Relaxed structures: InCoF6

One point defect at a time was put into InCoF6: F vacancy; Co vacancy; In-on-Co antisite. The perfect cell has 32 atoms. Its lattice was held, and the atoms relaxed.

InCoF6 (R-3), spin-polarized, relaxed in r2SCAN:
{"group": "R-3", "cell": {"a": 5.103, "c": 13.907}, "sites": [["Co", "3a", 0, 0, 0], ["F", "18f", 0.0175, 0.3746, 0.7465], ["In", "3b", 0, 0, 0.5]]}

InCoF6 (R-3), spin-polarized, relaxed in PBEsol:
{"group": "R-3", "cell": {"a": 5.171, "c": 13.867}, "sites": [["Co", "3a", 0, 0, 0], ["F", "18f", 0.0178, 0.6362, 0.7467], ["In", "3b", 0, 0, 0.5]]}

A neutral F vacancy in InCoF6 (R-3), 32-atom cell, spin-polarized, relaxed in r2SCAN:
31
Lattice="0 -5.8922 -4.6356 -5.1028 2.9461 -4.6356 5.1028 2.9461 -4.6356" pbc="T T T"
In 2.493 -1.493 -11.546
F -0.913 -1.812 -10.378
F 1.858 0.113 -10.39
F -1.026 1.59 -10.395
Co 5.066 -2.953 -9.255
Co 0.017 -2.937 -9.182
Co -2.537 1.485 -9.248
F 0.999 -1.59 -8.238
F -4.456 -1.548 -8.151
F 3.406 0.263 -8.166
F -1.554 -3.08 -8.105
F 3.494 -3.063 -8.132
F -1.597 0.173 -8.114
F 0.962 1.419 -8.138
F -1.858 2.84 -8.084
F 0.826 4.625 -8.132
In 0.159 -0.143 -7.106
In 5.078 0.019 -6.961
F 1.868 -2.853 -5.751
F -0.939 -1.222 -5.768
F -3.438 -0.152 -5.767
F 1.46 2.945 -5.848
F -0.911 -4.623 -5.728
F 1.65 -0.097 -5.713
F 4.378 1.558 -5.748
F -3.567 3.037 -5.744
Co -2.55 -1.408 -4.66
F -1.854 0.01 -3.571
F 0.818 1.564 -3.562
F 1.023 -1.579 -3.507
In 2.502 1.467 -2.31

A neutral F vacancy in InCoF6 (R-3), 32-atom cell, spin-polarized, relaxed in PBEsol:
31
Lattice="0 -5.9714 -4.6224 -5.1714 2.9857 -4.6224 5.1714 2.9857 -4.6224" pbc="T T T"
F 1.923 0.092 -10.361
F -0.929 -1.832 -10.326
F -1.064 1.656 -10.348
Co 0.046 -2.971 -9.176
Co 5.133 -2.983 -9.228
Co -2.58 1.516 -9.213
F 0.976 -1.63 -8.2
F -1.518 -3.163 -8.122
F 3.57 -3.129 -8.109
F -4.551 -1.556 -8.123
F -1.613 0.223 -8.073
F 3.465 0.276 -8.144
F 0.996 1.39 -8.111
F -1.915 2.891 -8.051
F 0.867 4.699 -8.114
In 0.14 -0.155 -7.083
In 2.549 -4.474 -6.913
In 5.146 0.021 -6.935
In 2.54 4.461 -6.914
F 1.442 3.008 -5.853
F -0.98 -1.238 -5.759
F -0.953 -4.691 -5.714
F 1.925 -2.889 -5.726
F -3.497 -0.193 -5.745
F 1.636 -0.124 -5.688
F 4.475 1.576 -5.729
F -3.643 3.127 -5.723
Co -2.586 -1.448 -4.647
F -1.915 -0.003 -3.569
F 0.871 1.626 -3.569
F 1.046 -1.627 -3.5

A neutral Co vacancy in InCoF6 (R-3), 32-atom cell, spin-polarized, relaxed in r2SCAN:
{"group": "R-3", "cell": {"a": 10.206, "c": 13.907}, "sites": [["Co", "9e", 0, 0.5, 0], ["F", "18f", 0.0065, 0.1849, 0.0949], ["F", "18f", 0.0084, 0.3241, 0.2644], ["F", "18f", 0.0189, 0.8325, 0.2559], ["F", "18f", 0.0262, 0.1791, 0.4157], ["In", "3b", 0, 0, 0.5], ["In", "9d", 0, 0.5, 0.5]]}

A neutral Co vacancy in InCoF6 (R-3), 32-atom cell, spin-polarized, relaxed in PBEsol:
{"group": "R-3", "cell": {"a": 10.343, "c": 13.867}, "sites": [["Co", "9e", 0, 0.5, 0], ["F", "18f", 0.0001, 0.179, 0.0937], ["F", "18f", 0.0095, 0.3223, 0.2649], ["F", "18f", 0.0211, 0.8305, 0.2544], ["F", "18f", 0.0268, 0.1778, 0.4158], ["In", "3b", 0, 0, 0.5], ["In", "9d", 0, 0.5, 0.5]]}

A neutral In-on-Co antisite in InCoF6 (R-3), 32-atom cell, spin-polarized, relaxed in r2SCAN:
{"group": "R-3", "cell": {"a": 10.206, "c": 13.907}, "sites": [["Co", "9e", 0, 0.5, 0], ["F", "18f", 0.0014, 0.1641, 0.0866], ["F", "18f", 0.0018, 0.3207, 0.2569], ["F", "18f", 0.0128, 0.8232, 0.2523], ["F", "18f", 0.0233, 0.1772, 0.4145], ["In", "3a", 0, 0, 0], ["In", "3b", 0, 0, 0.5], ["In", "9d", 0, 0.5, 0.5]]}

A neutral In-on-Co antisite in InCoF6 (R-3), 32-atom cell, spin-polarized, relaxed in PBEsol:
{"group": "R-3", "cell": {"a": 10.343, "c": 13.867}, "sites": [["Co", "9e", 0, 0.5, 0], ["F", "18f", 0.002, 0.8383, 0.914], ["F", "18f", 0.0037, 0.3173, 0.2574], ["F", "18f", 0.0109, 0.8206, 0.2521], ["F", "18f", 0.0266, 0.1768, 0.4142], ["In", "3a", 0, 0, 0], ["In", "3b", 0, 0, 0.5], ["In", "9d", 0, 0.5, 0.5]]}
